Relaxed crystal structures

ZnGaAlO4 (Imma), relaxed in r2SCAN+rVV10:
{"group": "Imma", "cell": {"a": 5.746, "b": 5.822, "c": 8.201}, "sites": [["Zn", "4e", 0, 0.25, 0.6268], ["Ga", "4a", 0, 0, 0], ["Al", "4c", 0.25, 0.25, 0.25], ["O", "8h", 0, 0.0307, 0.2415], ["O", "8i", 0.2301, 0.25, 0.0175]]}
